Relaxed surfaces of Sc2SbTe (R-3m)

Miller indices refer to the conventional cell with roughly a = 4.1 Å, c = 20.3 Å. A slab's termination, or an adsorbate's site, needn't be the most stable one. Unless it was free, the lattice is the bulk crystal's, which may come from another functional.

A (10-14) slab (5 Sb, 10 Sc and 5 Te atoms), relaxed in r2SCAN+rVV10:
20
Lattice="4.1419 0 0 0 8.3047 0 0 0 26.7274" pbc="T T F"
Te 2.071 2.1 7.349
Sb 2.071 6.233 7.26
Sc 0 4.262 7.685
Sc 0 8.226 7.684
Sc 2.071 6.298 10.264
Sc 2.071 2.007 10.392
Te 0 4.159 10.497
Sb 0 8.301 10.467
Sc 0 0.057 13.305
Sb 2.071 2.066 13.364
Sc 0 4.075 13.423
Te 2.071 6.218 13.364
Te 0 8.277 16.231
Sc 2.071 2.124 16.335
Sb 0 4.135 16.26
Sc 2.071 6.138 16.463
Sc 0 4.21 19.044
Sc 0 8.174 19.043
Te 2.071 2.031 19.378
Sb 2.071 6.203 19.467

A (10-17) slab (14 Sb, 28 Sc and 14 Te atoms), relaxed in r2SCAN+rVV10:
56
Lattice="8.2837 0 0 -2.0709 10.7771 0 0 0 30.718" pbc="T T F"
Te -0.013 6.118 7.314
Sb 4.135 2.409 8.297
Sc 1.791 4.141 8.321
Sc 6.481 4.135 8.318
Sb -0.001 2.031 8.39
Sc 6.082 0.509 9.345
Sc 2.194 0.513 9.371
Te 2.077 9.129 9.561
Te 6.203 9.203 9.606
Sc -0.035 7.064 10.111
Sc 4.172 7.274 10.462
Sb 2.105 5.25 10.882
Sb 6.173 5.213 10.893
Sc 0.015 3.214 11.221
Sc 4.12 3.198 11.19
Te 2.065 1.244 12.099
Te 6.217 1.237 12.054
Sc 2.063 9.945 12.521
Sc 6.223 9.922 12.545
Sb 0.007 7.963 12.979
Sb 4.136 8.003 13.139
Sc 6.23 6.05 13.643
Sc 2.055 6.037 13.652
Te 0.002 3.978 14.19
Te 4.14 3.987 14.186
Sc 6.206 1.945 14.876
Sc 2.076 1.967 14.962
Sb 0.004 0.007 15.362
Sb 2.067 10.77 15.356
Sc -0.005 8.81 15.756
Sc 4.149 8.832 15.842
Te 2.069 6.799 16.528
Te 6.215 6.79 16.532
Sc 0.016 4.74 17.066
Sc 4.124 4.727 17.075
Sb 6.219 2.775 17.579
Sb 2.064 2.814 17.739
Sc 0.008 0.832 18.197
Sc 4.132 0.855 18.173
Te 0.006 9.533 18.619
Te 4.138 9.54 18.664
Sc 2.056 7.563 19.497
Sc 6.235 7.579 19.528
Sb -0.034 5.527 19.836
Sb 4.182 5.564 19.825
Sc 6.183 3.503 20.256
Sc 2.106 3.713 20.607
Te 4.152 1.574 21.112
Te -0.006 1.648 21.157
Sc -0.123 10.264 21.347
Sc 4.273 10.268 21.373
Sb 2.072 8.746 22.328
Sc 0.28 6.636 22.397
Sc 3.874 6.642 22.4
Sb 6.22 8.368 22.421
Te 2.084 4.659 23.404
